Relaxed structures: P4/mmm TiAlN2(001) [rock salt (100)] on C2/c Y2GeO5(10-1)

10 cells of TiAlN2(001) on 1 of Y2GeO5(10-1), with [120] along [010]; the film is strained by +4.1% and −1.5% in the plane and −0.6% along its normal. The learned potential PET-MAD placed the film on the substrate, for up to three pairs of terminations. DFT then relaxed up to 6 Å on each side of the interface, with the rest of the substrate held and the rest of the film rigid, and the same atoms of each slab alone.

The interface (30 Al, 16 Ge, 60 N, 80 O, 30 Ti and 32 Y atoms), relaxed in r2SCAN+rVV10:
248
Lattice="6.8037 0 0 0 12.8791 0 0 0 46.08" pbc="T T F"
O 0.496 9.282 7.13
O 2.932 2.846 7.158
O 1.792 0.033 7.302
O 1.625 6.472 7.306
Y 1.597 4.401 7.898
Y 1.815 10.84 7.893
Ge 2.561 1.393 8.038
Ge 0.846 7.834 8.026
O 6.31 4.007 8.189
O 3.904 10.444 8.19
O 3.957 0.903 9.015
Y 5.953 1.99 8.997
O 6.247 7.343 8.994
Y 4.247 8.424 8.999
O 1.402 2.131 9.212
O 1.993 8.574 9.211
O 3.882 6.21 9.597
O 6.325 12.652 9.595
Y 5.905 5.278 9.96
Y 4.305 11.715 9.964
O 1.364 4.984 10.09
O 2.041 11.423 10.088
O 6.061 3.072 10.831
O 4.143 9.51 10.832
Ge 2.774 5.736 10.858
Ge 0.631 12.177 10.855
Y 1.656 2.794 11.365
Y 1.745 9.236 11.365
O 3.406 4.281 11.585
O 6.797 10.722 11.579
O 1.04 0.608 11.898
O 2.367 7.05 11.897
O 5.775 5.589 12.255
O 4.434 12.028 12.256
O 3.413 1.901 12.601
O 6.792 8.34 12.601
Y 5.154 3.386 12.81
Y 5.051 9.826 12.81
Ge 4.049 0.446 13.343
O 0.671 3.065 13.295
Ge 6.157 6.886 13.343
O 2.731 9.505 13.295
Y 0.891 0.911 14.114
Y 2.511 7.351 14.114
O 5.436 1.171 14.175
O 4.769 7.611 14.175
O 0.49 6.391 14.576
O 2.912 12.831 14.576
O 2.912 5.19 14.684
O 0.49 11.629 14.684
O 5.436 3.97 15.085
Y 0.891 4.23 15.146
O 4.769 10.41 15.085
Y 2.511 10.67 15.146
Ge 4.049 4.696 15.917
Ge 6.157 11.135 15.917
O 0.671 2.077 15.965
O 2.731 8.516 15.965
Y 5.154 1.756 16.45
Y 5.051 8.195 16.45
O 3.413 3.241 16.659
O 6.792 9.681 16.659
O 4.457 6.013 16.968
O 5.749 12.452 16.968
O 1.055 4.54 17.394
O 2.347 10.98 17.394
O 3.39 0.872 17.703
O 0.011 7.312 17.703
Y 1.649 2.358 17.912
Y 1.752 8.797 17.912
O 6.133 2.037 18.397
Ge 0.647 5.857 18.445
O 4.072 8.476 18.397
Ge 2.755 12.297 18.445
Y 4.293 6.323 19.216
Y 5.913 12.762 19.216
O 1.368 0.143 19.277
O 2.034 6.583 19.277
O 6.314 5.363 19.678
O 3.892 11.803 19.678
O 3.892 4.162 19.786
O 6.314 10.601 19.786
O 1.368 2.942 20.188
Y 5.913 3.202 20.248
O 2.034 9.382 20.188
Y 4.293 9.641 20.248
Ge 2.755 3.667 21.019
Ge 0.647 10.107 21.019
O 6.133 1.048 21.067
O 4.072 7.488 21.067
Y 1.649 0.727 21.552
Y 1.752 7.167 21.552
O 3.357 2.263 21.838
O 6.769 8.69 21.782
O 2.29 4.994 22.03
O 1.065 11.38 22.145
O 5.86 3.435 22.404
O 4.196 9.839 22.528
O 3.458 12.687 22.518
O 6.728 6.323 22.623
Y 5.146 1.276 22.946
Y 4.961 7.766 23.039
Ge 6.133 4.848 23.309
Ge 3.975 11.295 23.41
O 0.734 1.031 23.655
O 2.625 7.392 23.701
O 4.654 5.526 23.997
O 5.515 11.97 23.996
Y 2.434 5.169 24.281
Y 0.882 11.74 24.505
O 0.331 4.507 24.696
O 3.059 11.273 24.914
O 5.119 2.018 24.995
O 2.609 3.231 25.317
O 0.783 9.56 25.425
Y 0.462 2.294 25.497
O 4.862 8.195 25.468
Y 2.47 8.133 25.787
Y 5.345 5.985 26.131
Y 4.82 12.489 26.114
O 0.249 0.165 26.339
Ge 4.005 2.871 26.307
O 3.022 5.943 26.279
Ge 6.245 8.94 26.45
O 0.332 7.204 26.501
O 5.449 3.882 26.681
O 5.512 10.555 26.713
O 3.742 1.258 26.878
Al 2.844 5.44 28.068
Al 0.427 0.258 28.175
N 3.343 3.443 28.26
N 6.59 2.169 28.415
N 0.881 4.918 28.414
N 4.8 6.197 28.391
Al 0.375 6.849 28.423
N 6.226 8.722 28.4
Al 5.94 4.023 28.457
N 2.216 7.572 28.456
Al 5.459 10.631 28.544
N 3.514 9.949 28.606
N 0.941 11.244 28.601
N 4.79 12.459 28.557
N 2.149 0.824 28.73
Al 3.979 1.367 28.655
Al 1.584 2.791 28.724
Al 4.144 8.036 28.721
Al 1.616 9.437 28.782
Al 2.827 11.83 28.828
N 5.64 4.145 30.449
Ti 4.887 6.062 30.523
N 4.223 1.588 30.607
Ti 6.299 2.183 30.593
Ti 3.611 3.59 30.571
Ti 0.883 4.86 30.584
N 0.164 6.759 30.575
Ti 2.076 0.9 30.747
N 1.546 2.888 30.674
N 2.886 5.447 30.663
Ti 2.219 7.332 30.657
N 4.24 8.017 30.672
Ti 6.265 8.658 30.655
N 1.516 9.32 30.722
Ti 3.609 9.949 30.741
N 5.581 10.588 30.658
Ti 0.733 11.277 30.696
Ti 5.021 12.549 30.672
N 0.147 0.301 30.784
N 2.876 11.874 30.778
Al 4.239 1.614 32.701
N 6.259 2.26 32.715
Al 1.513 2.902 32.708
N 3.59 3.529 32.694
Al 5.61 4.167 32.726
N 0.822 4.81 32.711
Al 2.902 5.444 32.718
N 4.943 6.075 32.699
Al 0.144 6.718 32.709
N 2.201 7.372 32.734
Al 4.256 7.996 32.732
N 6.276 8.651 32.726
Al 1.504 9.301 32.728
Al 2.893 11.895 32.749
N 4.919 12.544 32.75
Al 0.123 0.307 32.785
N 2.206 0.963 32.78
N 3.583 9.944 32.771
Al 5.604 10.595 32.765
N 0.812 11.228 32.766
N 0.158 0.298 34.813
Ti 2.2 0.942 34.813
N 4.241 1.586 34.813
Ti 6.282 2.23 34.813
N 1.519 2.874 34.813
Ti 3.56 3.518 34.813
N 5.601 4.162 34.813
Ti 0.839 4.806 34.813
N 2.88 5.45 34.813
Ti 4.921 6.094 34.813
N 0.158 6.738 34.813
Ti 2.2 7.382 34.813
N 4.241 8.026 34.813
Ti 6.282 8.67 34.813
N 1.519 9.314 34.813
Ti 3.56 9.958 34.813
N 5.601 10.602 34.813
Ti 0.839 11.246 34.813
N 2.88 11.889 34.813
Ti 4.921 12.534 34.813
Al 0.164 0.3 36.878
N 2.197 0.943 36.876
Al 4.246 1.588 36.878
N 6.279 2.23 36.876
Al 1.524 2.876 36.878
N 3.558 3.518 36.876
Al 5.607 4.164 36.878
N 0.837 4.806 36.876
Al 2.885 5.452 36.878
N 4.919 6.094 36.876
Al 0.164 6.74 36.878
N 2.197 7.382 36.876
Al 4.246 8.028 36.878
N 6.279 8.67 36.876
Al 1.524 9.316 36.878
N 3.558 9.958 36.876
Al 5.607 10.603 36.878
N 0.837 11.246 36.876
Al 2.885 11.891 36.878
N 4.919 12.534 36.876
N 0.155 0.299 38.909
Ti 2.195 0.942 38.868
N 4.237 1.586 38.909
Ti 6.277 2.23 38.868
N 1.516 2.874 38.909
Ti 3.556 3.518 38.868
N 5.598 4.162 38.909
Ti 0.835 4.806 38.868
N 2.876 5.45 38.909
Ti 4.917 6.094 38.868
N 0.155 6.738 38.909
Ti 2.195 7.382 38.868
N 4.237 8.026 38.909
Ti 6.277 8.669 38.868
N 1.516 9.314 38.909
Ti 3.556 9.957 38.868
N 5.598 10.602 38.909
Ti 0.835 11.245 38.868
N 2.876 11.89 38.909
Ti 4.917 12.533 38.868

The strained slab of P4/mmm TiAlN2(001) [rock salt (100)] alone (30 Al, 60 N and 30 Ti atoms), relaxed in r2SCAN+rVV10:
120
Lattice="6.8037 0 0 0 12.8791 0 0 0 24" pbc="T T F"
N 2.152 0.979 6.784
N 6.234 2.266 6.784
N 3.513 3.554 6.784
N 0.791 4.842 6.784
N 4.874 6.13 6.784
N 2.152 7.418 6.784
N 6.234 8.706 6.784
N 3.512 9.994 6.784
N 0.791 11.281 6.784
N 4.873 12.57 6.784
Al 0.119 0.336 6.897
Al 4.201 1.625 6.897
Al 1.479 2.912 6.897
Al 5.561 4.2 6.897
Al 2.84 5.488 6.896
Al 0.118 6.776 6.897
Al 4.201 8.064 6.897
Al 1.479 9.352 6.897
Al 5.561 10.64 6.897
Al 2.84 11.928 6.897
N 0.114 0.335 8.928
Ti 2.155 0.979 8.925
N 4.196 1.623 8.928
Ti 6.237 2.267 8.925
N 1.474 2.911 8.928
Ti 3.516 3.555 8.925
N 5.557 4.199 8.928
Ti 0.795 4.843 8.925
N 2.835 5.487 8.928
Ti 4.876 6.131 8.925
N 0.114 6.775 8.928
Ti 2.155 7.419 8.925
N 4.196 8.063 8.928
Ti 6.237 8.707 8.925
N 1.474 9.351 8.928
Ti 3.516 9.995 8.925
N 5.557 10.639 8.928
Ti 0.794 11.283 8.925
N 2.835 11.927 8.928
Ti 4.876 12.571 8.925
Al 0.114 0.335 11.006
N 2.155 0.979 11.012
Al 4.196 1.623 11.006
N 6.237 2.267 11.012
Al 1.475 2.911 11.006
N 3.516 3.555 11.012
Al 5.557 4.199 11.005
N 0.794 4.843 11.012
Al 2.836 5.487 11.006
N 4.876 6.131 11.012
Al 0.114 6.775 11.005
N 2.155 7.419 11.012
Al 4.197 8.063 11.006
N 6.237 8.707 11.012
Al 1.475 9.351 11.006
N 3.516 9.995 11.012
Al 5.557 10.639 11.006
N 0.794 11.283 11.012
Al 2.836 11.927 11.006
N 4.876 12.57 11.012
N 0.114 0.335 13.087
Ti 2.155 0.979 13.087
N 4.196 1.623 13.087
Ti 6.237 2.267 13.087
N 1.475 2.911 13.087
Ti 3.516 3.555 13.087
N 5.557 4.199 13.087
Ti 0.794 4.843 13.087
N 2.835 5.487 13.087
Ti 4.876 6.131 13.087
N 0.114 6.775 13.087
Ti 2.155 7.418 13.087
N 4.196 8.062 13.087
Ti 6.237 8.706 13.087
N 1.475 9.35 13.087
Ti 3.516 9.994 13.087
N 5.557 10.638 13.087
Ti 0.794 11.282 13.087
N 2.835 11.926 13.087
Ti 4.876 12.57 13.087
N 2.153 0.979 15.15
N 6.235 2.267 15.15
N 3.513 3.555 15.15
N 0.792 4.843 15.15
N 4.874 6.131 15.15
N 2.153 7.419 15.15
N 6.235 8.707 15.15
N 3.513 9.995 15.15
N 0.792 11.283 15.15
N 4.874 12.57 15.15
Al 0.119 0.337 15.151
Al 4.201 1.625 15.151
Al 1.48 2.913 15.151
Al 5.562 4.201 15.151
Al 2.841 5.488 15.151
Al 0.119 6.776 15.151
Al 4.201 8.064 15.151
Al 1.48 9.352 15.151
Al 5.562 10.64 15.151
Al 2.841 11.928 15.151
Ti 2.151 0.979 17.142
Ti 6.233 2.267 17.142
Ti 3.511 3.555 17.142
Ti 0.79 4.843 17.142
Ti 4.872 6.13 17.142
Ti 2.151 7.418 17.142
Ti 6.233 8.706 17.142
Ti 3.511 9.994 17.142
Ti 0.79 11.282 17.142
Ti 4.872 12.57 17.142
N 0.11 0.335 17.182
N 4.192 1.623 17.182
N 1.471 2.911 17.182
N 5.553 4.199 17.182
N 2.832 5.487 17.182
N 0.11 6.775 17.182
N 4.192 8.063 17.182
N 1.471 9.351 17.182
N 5.553 10.639 17.182
N 2.832 11.926 17.182

The interface (30 Al, 16 Ge, 60 N, 80 O, 30 Ti and 32 Y atoms), relaxed in r2SCAN+rVV10:
248
Lattice="6.8037 0 0 0 12.8791 0 0 0 46.08" pbc="T T F"
O 2.932 2.846 6.93
O 0.496 9.282 6.902
O 1.792 0.033 7.074
O 1.625 6.472 7.078
Y 1.597 4.401 7.67
Y 1.815 10.84 7.665
Ge 2.561 1.393 7.81
Ge 0.846 7.834 7.798
O 6.31 4.007 7.961
O 3.904 10.444 7.962
O 3.957 0.903 8.787
Y 5.953 1.99 8.769
O 6.247 7.343 8.766
Y 4.247 8.424 8.771
O 1.402 2.131 8.984
O 1.993 8.574 8.984
O 3.882 6.21 9.369
O 6.325 12.652 9.367
Y 5.905 5.278 9.732
Y 4.305 11.715 9.737
O 1.364 4.984 9.862
O 2.041 11.423 9.86
O 6.061 3.072 10.603
Ge 2.774 5.736 10.631
O 4.143 9.51 10.604
Ge 0.631 12.177 10.627
Y 1.656 2.794 11.137
Y 1.745 9.236 11.137
O 3.406 4.281 11.357
O 6.797 10.722 11.351
O 1.04 0.608 11.67
O 2.367 7.05 11.669
O 5.775 5.589 12.027
O 4.434 12.028 12.029
O 3.413 1.901 12.374
O 6.792 8.34 12.374
Y 5.154 3.386 12.582
Y 5.051 9.826 12.582
Ge 4.049 0.446 13.115
O 0.671 3.065 13.067
Ge 6.157 6.886 13.115
O 2.731 9.505 13.067
Y 0.891 0.911 13.886
O 5.436 1.171 13.947
Y 2.511 7.351 13.886
O 4.769 7.611 13.947
O 0.49 6.391 14.348
O 2.912 12.831 14.348
O 2.912 5.19 14.456
O 0.49 11.629 14.456
O 5.436 3.97 14.858
Y 0.891 4.23 14.918
O 4.769 10.41 14.858
Y 2.511 10.67 14.918
O 0.671 2.077 15.737
Ge 4.049 4.696 15.689
O 2.731 8.516 15.737
Ge 6.157 11.135 15.689
Y 5.154 1.756 16.222
Y 5.051 8.195 16.222
O 3.413 3.241 16.431
O 6.792 9.681 16.431
O 4.457 6.013 16.74
O 5.749 12.452 16.74
O 1.055 4.54 17.167
O 2.347 10.98 17.167
O 3.39 0.872 17.476
O 0.011 7.312 17.476
Y 1.649 2.358 17.684
Y 1.752 8.797 17.684
O 6.133 2.037 18.169
Ge 0.647 5.857 18.217
O 4.072 8.476 18.169
Ge 2.755 12.297 18.217
O 1.368 0.143 19.049
Y 4.293 6.323 18.988
O 2.034 6.583 19.049
Y 5.913 12.762 18.988
O 6.314 5.363 19.45
O 3.892 11.803 19.45
O 3.892 4.162 19.558
O 6.314 10.601 19.558
O 1.368 2.942 19.96
Y 5.913 3.202 20.02
O 2.034 9.382 19.96
Y 4.293 9.641 20.02
O 6.133 1.048 20.84
Ge 2.755 3.667 20.791
O 4.072 7.488 20.84
Ge 0.647 10.107 20.791
Y 1.649 0.727 21.324
Y 1.752 7.167 21.324
O 3.369 2.2 21.524
O 0.002 8.658 21.523
O 2.374 4.985 21.848
O 0.978 11.379 21.932
O 5.755 3.456 22.21
O 4.389 9.951 22.243
O 6.785 6.258 22.449
O 3.365 12.672 22.509
Y 5.112 1.252 22.701
Y 5.056 7.781 22.747
Ge 6.159 4.815 23.186
Ge 3.925 11.218 23.32
O 0.769 0.921 23.371
O 2.499 7.462 23.413
O 4.741 5.59 23.92
O 5.349 12.055 24.025
Y 2.459 5.353 24.121
Y 0.759 11.605 24.217
O 0.494 4.321 24.419
O 2.972 3.266 24.65
O 2.793 10.741 24.572
O 5.493 2.004 24.785
O 4.659 8.398 24.803
Y 0.958 2.188 25.072
O 0.365 9.606 25.2
Y 2.249 8.387 25.383
Ge 4.343 3.001 25.683
Y 5.211 6.357 26.049
Y 5.116 0.05 26.155
O 2.996 6.188 26.197
Ge 5.646 9.156 26.179
O 0.449 0.403 26.282
O 0.413 7.223 26.432
O 5.324 4.191 26.473
O 5.449 10.906 26.609
O 3.689 1.717 26.675
Ti 2.913 5.811 28.306
Ti 0.383 7.102 28.374
Ti 0.343 0.664 28.471
Ti 5.653 4.41 28.533
N 5.034 6.428 28.491
N 6.36 2.537 28.645
N 0.932 5.134 28.607
N 2.326 7.747 28.605
Ti 4.372 8.411 28.56
Ti 5.696 10.94 28.597
N 4.998 12.87 28.598
Ti 4.222 1.891 28.662
Ti 1.629 3.224 28.705
N 3.604 3.858 28.681
N 3.659 10.312 28.745
N 0.948 11.577 28.724
N 2.26 1.267 28.811
N 6.455 9.026 28.755
Ti 1.623 9.679 28.753
Ti 2.935 12.2 28.771
Al 5.02 6.421 30.548
Al 6.347 2.557 30.649
N 5.675 4.51 30.646
Al 0.922 5.184 30.619
N 2.983 5.801 30.63
Al 2.318 7.665 30.639
Al 5.053 0.003 30.658
N 0.219 0.635 30.682
N 4.344 1.918 30.708
N 1.563 3.23 30.697
Al 3.657 3.914 30.668
N 0.258 7.052 30.652
N 4.353 8.331 30.673
Al 6.376 8.949 30.693
N 1.653 9.628 30.718
Al 3.692 10.27 30.719
N 5.694 10.953 30.709
Al 0.866 11.595 30.725
N 2.994 12.223 30.733
Al 2.24 1.276 30.757
Ti 5.692 4.504 32.74
Ti 0.19 0.632 32.773
N 2.275 1.281 32.773
Ti 4.361 1.923 32.754
N 6.37 2.573 32.769
Ti 1.579 3.23 32.758
N 3.638 3.856 32.751
N 0.931 5.145 32.763
Ti 2.973 5.8 32.75
N 5.012 6.422 32.776
Ti 0.251 7.048 32.752
N 2.29 7.708 32.765
Ti 4.335 8.339 32.753
N 6.378 8.997 32.76
Ti 1.622 9.628 32.763
N 3.652 10.278 32.777
Ti 5.672 10.941 32.768
N 0.933 11.579 32.768
Ti 3.005 12.222 32.764
N 5.006 12.868 32.783
N 0.247 0.631 34.837
Al 2.288 1.275 34.837
N 4.329 1.919 34.837
Al 6.37 2.563 34.837
N 1.607 3.207 34.837
Al 3.649 3.851 34.837
N 5.69 4.495 34.837
Al 0.927 5.138 34.837
N 2.968 5.782 34.837
Al 5.009 6.426 34.837
N 0.247 7.07 34.837
Al 2.288 7.714 34.837
N 4.329 8.358 34.837
Al 6.37 9.002 34.837
N 1.607 9.646 34.837
Al 3.649 10.29 34.837
N 5.69 10.934 34.837
Al 0.927 11.578 34.837
N 2.968 12.222 34.837
Al 5.009 12.866 34.837
Ti 0.247 0.631 36.904
N 2.287 1.275 36.895
Ti 4.329 1.919 36.904
N 6.369 2.563 36.895
Ti 1.607 3.207 36.904
N 3.648 3.851 36.895
Ti 5.689 4.495 36.904
N 0.926 5.138 36.895
Ti 2.968 5.783 36.904
N 5.009 6.426 36.895
Ti 0.247 7.071 36.904
N 2.287 7.714 36.895
Ti 4.329 8.358 36.904
N 6.369 9.002 36.895
Ti 1.607 9.646 36.904
N 3.648 10.29 36.895
Ti 5.689 10.934 36.904
N 0.926 11.578 36.895
Ti 2.968 12.222 36.904
N 5.009 12.866 36.895
N 0.24 0.632 39.042
Al 2.291 1.278 38.955
N 4.322 1.92 39.042
Al 6.373 2.566 38.955
N 1.601 3.208 39.042
Al 3.651 3.854 38.955
N 5.683 4.496 39.042
Al 0.93 5.142 38.955
N 2.962 5.784 39.042
Al 5.012 6.43 38.955
N 0.24 7.072 39.042
Al 2.291 7.718 38.955
N 4.322 8.36 39.042
Al 6.373 9.006 38.955
N 1.601 9.648 39.042
Al 3.651 10.293 38.955
N 5.683 10.936 39.042
Al 0.93 11.581 38.955
N 2.962 12.223 39.042
Al 5.012 12.869 38.955

The strained slab of P4/mmm TiAlN2(001) [rock salt (100)] alone (30 Al, 60 N and 30 Ti atoms), relaxed in r2SCAN+rVV10:
120
Lattice="6.8037 0 0 0 12.8791 0 0 0 24" pbc="T T F"
Ti 6.726 0.369 6.814
N 1.964 1.013 6.779
Ti 4.005 1.657 6.814
N 6.046 2.301 6.779
Ti 1.283 2.945 6.814
N 3.325 3.589 6.779
Ti 5.366 4.233 6.814
N 0.603 4.877 6.779
Ti 2.644 5.521 6.814
N 4.685 6.165 6.779
Ti 6.727 6.809 6.814
N 1.964 7.453 6.779
Ti 4.005 8.097 6.814
N 6.046 8.741 6.779
Ti 1.283 9.384 6.814
N 3.325 10.028 6.779
Ti 5.366 10.673 6.814
N 0.603 11.316 6.779
Ti 2.644 11.96 6.814
N 4.685 12.604 6.779
N 6.726 0.369 8.823
Al 1.965 1.013 8.835
N 4.005 1.657 8.823
Al 6.047 2.301 8.836
N 1.283 2.945 8.823
Al 3.325 3.589 8.835
N 5.366 4.233 8.823
Al 0.604 4.877 8.836
N 2.644 5.521 8.823
Al 4.686 6.165 8.835
N 6.726 6.809 8.823
Al 1.964 7.453 8.836
N 4.005 8.096 8.823
Al 6.047 8.741 8.836
N 1.283 9.385 8.823
Al 3.325 10.029 8.835
N 5.366 10.672 8.823
Al 0.604 11.317 8.836
N 2.644 11.96 8.823
Al 4.686 12.604 8.836
Ti 6.726 0.369 10.907
N 1.964 1.013 10.901
Ti 4.005 1.657 10.907
N 6.046 2.301 10.902
Ti 1.283 2.945 10.907
N 3.324 3.589 10.901
Ti 5.365 4.233 10.907
N 0.603 4.877 10.902
Ti 2.644 5.521 10.907
N 4.685 6.165 10.901
Ti 6.726 6.809 10.907
N 1.964 7.453 10.902
Ti 4.005 8.097 10.907
N 6.046 8.741 10.901
Ti 1.284 9.385 10.907
N 3.325 10.029 10.901
Ti 5.365 10.673 10.907
N 0.603 11.316 10.901
Ti 2.644 11.961 10.907
N 4.685 12.605 10.902
N 6.726 0.369 12.979
Al 1.964 1.013 12.979
N 4.005 1.657 12.979
Al 6.046 2.301 12.979
N 1.283 2.945 12.979
Al 3.325 3.589 12.979
N 5.366 4.233 12.979
Al 0.603 4.877 12.979
N 2.644 5.521 12.979
Al 4.685 6.165 12.979
N 6.726 6.809 12.979
Al 1.964 7.453 12.979
N 4.005 8.097 12.979
Al 6.046 8.741 12.979
N 1.283 9.385 12.979
Al 3.325 10.029 12.979
N 5.366 10.673 12.979
Al 0.603 11.317 12.979
N 2.644 11.961 12.979
Al 4.685 12.605 12.979
Ti 6.726 0.37 15.047
N 1.963 1.013 15.038
Ti 4.005 1.658 15.047
N 6.045 2.301 15.038
Ti 1.283 2.946 15.047
N 3.324 3.589 15.038
Ti 5.365 4.234 15.047
N 0.602 4.877 15.038
Ti 2.644 5.521 15.047
N 4.685 6.165 15.038
Ti 6.726 6.809 15.047
N 1.963 7.453 15.038
Ti 4.005 8.097 15.047
N 6.045 8.741 15.038
Ti 1.283 9.385 15.047
N 3.324 10.029 15.038
Ti 5.365 10.673 15.047
N 0.602 11.317 15.038
Ti 2.644 11.961 15.047
N 4.685 12.605 15.038
Al 1.966 1.017 17.097
Al 6.049 2.305 17.097
Al 3.327 3.593 17.097
Al 0.606 4.881 17.097
Al 4.688 6.168 17.097
Al 1.966 7.456 17.097
Al 6.049 8.744 17.097
Al 3.327 10.032 17.097
Al 0.606 11.32 17.097
Al 4.688 12.608 17.097
N 6.72 0.371 17.185
N 3.998 1.659 17.185
N 1.277 2.947 17.185
N 5.359 4.235 17.185
N 2.637 5.523 17.185
N 6.72 6.811 17.185
N 3.998 8.098 17.185
N 1.277 9.386 17.185
N 5.359 10.674 17.185
N 2.637 11.962 17.185
